Relaxed structures: Hg0.1875Zn0.8125Se/Ge on Ge(110)

Each layer is strained to the substrate's lattice, and an alloy is one quasirandom cell.

Bulk Hg0.1875Zn0.8125Se, strained in its (110) plane (Hg0.1875Zn0.8125Se), relaxed in r2SCAN+rVV10:
{"group": "Pmm2", "cell": {"a": 7.99, "b": 8.232, "c": 11.3}, "sites": [["Hg", "1b", 0, 0.5, 0.4948], ["Hg", "1b", 0, 0.5, 0.9954], ["Hg", "1d", 0.5, 0.5, 0.4954], ["Se", "2e", 0.2504, 0, 0.1217], ["Se", "2e", 0.2516, 0, 0.6243], ["Se", "2f", 0.2497, 0.5, 0.6469], ["Se", "2f", 0.2637, 0.5, 0.1357], ["Se", "2g", 0, 0.2324, 0.8696], ["Se", "2g", 0, 0.2343, 0.3667], ["Se", "2h", 0.5, 0.2333, 0.3692], ["Se", "2h", 0.5, 0.2485, 0.88], ["Zn", "1a", 0, 0, 0.0003], ["Zn", "1a", 0, 0, 0.4999], ["Zn", "1c", 0.5, 0, 0.5001], ["Zn", "1c", 0.5, 0, 0.9985], ["Zn", "1d", 0.5, 0.5, 0.9993], ["Zn", "4i", 0.2519, 0.2439, 0.2454], ["Zn", "4i", 0.2539, 0.2418, 0.7517]]}

A superlattice of the two layers (64 Ge, 6 Hg, 32 Se and 26 Zn atoms), relaxed in r2SCAN:
128
Lattice="7.9903 0 0 0 11.3 0 0 0 32.4449" pbc="T T T"
Hg -0.001 0.15 0.842
Hg 3.995 5.752 0.841
Hg -0.001 5.761 0.859
Zn 3.994 11.222 1.028
Se 1.991 3.936 1.149
Se 5.998 3.936 1.149
Se 2.065 9.67 1.135
Se 5.924 9.67 1.135
Se 3.995 1.161 3.177
Zn 2.012 2.57 3.206
Zn 5.977 2.57 3.206
Zn 2.011 8.259 3.208
Zn 5.978 8.259 3.208
Se 0 1.234 3.288
Se -0.001 6.911 3.286
Se 3.995 6.884 3.275
Se 2.009 4.034 5.187
Se 5.98 4.034 5.187
Zn -0.001 5.433 5.213
Zn 3.995 5.436 5.206
Se 2.004 9.719 5.179
Se 5.985 9.719 5.179
Zn -0.001 11.081 5.207
Zn 3.994 11.111 5.207
Se 0 1.26 7.123
Se 3.995 6.916 7.131
Se 0 6.951 7.133
Se 3.995 1.159 7.242
Zn 2.025 2.598 7.17
Zn 5.965 2.598 7.17
Zn 2.014 8.318 7.176
Zn 5.976 8.318 7.176
Se 1.992 3.808 9.281
Se 5.998 3.808 9.281
Hg 0 5.532 9.336
Se 2.104 9.574 9.28
Se 5.887 9.574 9.279
Zn 3.995 11.104 9.297
Hg 0 11.166 9.344
Hg 3.995 5.518 9.35
Se 3.996 1.163 11.361
Zn 2.031 2.608 11.377
Zn 5.961 2.608 11.377
Zn 2.017 8.356 11.382
Zn 5.975 8.356 11.382
Se 0.001 6.997 11.514
Se 3.996 6.959 11.543
Se 0.001 1.289 11.552
Se 2.008 4.069 13.346
Se 5.985 4.069 13.347
Zn 0.001 5.46 13.41
Se 2.001 9.743 13.391
Se 5.992 9.743 13.391
Zn 3.997 11.131 13.409
Zn 3.997 5.463 13.459
Zn 0.002 11.117 13.473
Se 0.001 1.339 15.418
Se 3.997 1.334 15.382
Se 0.001 6.961 15.392
Se 3.996 6.976 15.414
Zn 2.003 2.825 15.47
Zn 5.99 2.825 15.47
Zn 1.994 8.457 15.483
Zn 5.999 8.457 15.483
Ge 1.999 4.301 17.358
Ge 5.993 4.301 17.358
Ge 1.995 9.95 17.356
Ge 5.997 9.95 17.356
Ge 0.001 0.049 17.527
Ge 3.996 0.045 17.508
Ge 0.001 5.695 17.521
Ge 3.996 5.696 17.53
Ge 0 1.608 19.417
Ge 3.996 1.603 19.41
Ge 1.999 3.016 19.43
Ge 5.992 3.016 19.43
Ge 0 7.258 19.413
Ge 3.996 7.259 19.416
Ge 1.999 8.67 19.432
Ge 5.992 8.67 19.432
Ge 0 0.178 21.403
Ge 3.995 0.178 21.408
Ge 1.999 4.413 21.436
Ge 5.991 4.413 21.436
Ge 0 5.826 21.404
Ge 3.995 5.827 21.402
Ge 1.998 10.067 21.435
Ge 5.993 10.067 21.435
Ge 0 1.6 23.392
Ge 3.995 1.592 23.411
Ge 1.999 3.008 23.438
Ge 5.99 3.008 23.438
Ge 0 7.252 23.397
Ge 3.995 7.251 23.391
Ge 1.998 8.663 23.435
Ge 5.992 8.663 23.435
Ge 0 0.191 25.381
Ge 3.995 0.187 25.418
Ge 1.997 4.427 25.436
Ge 5.992 4.427 25.436
Ge 0 5.836 25.386
Ge 3.995 5.837 25.377
Ge 1.994 10.075 25.438
Ge 5.996 10.075 25.438
Ge -0.001 1.614 27.358
Ge 3.995 1.617 27.405
Ge 1.996 3.024 27.449
Ge 5.993 3.024 27.449
Ge -0.001 7.229 27.389
Ge 3.995 7.257 27.354
Ge 1.99 8.653 27.439
Ge 5.999 8.653 27.439
Ge -0.001 0.197 29.326
Ge 3.994 5.848 29.328
Ge 3.994 0.226 29.404
Ge -0.001 5.825 29.386
Ge 2.006 10.118 29.418
Ge 5.982 10.118 29.418
Ge 2.015 4.431 29.475
Ge 5.974 4.431 29.475
Ge -0.001 1.6 31.289
Ge 3.994 7.233 31.306
Ge -0.001 7.261 31.341
Ge 2.058 2.873 31.396
Ge 5.931 2.873 31.396
Ge 2.01 8.617 31.359
Ge 5.979 8.617 31.359
Ge 3.994 1.392 31.543
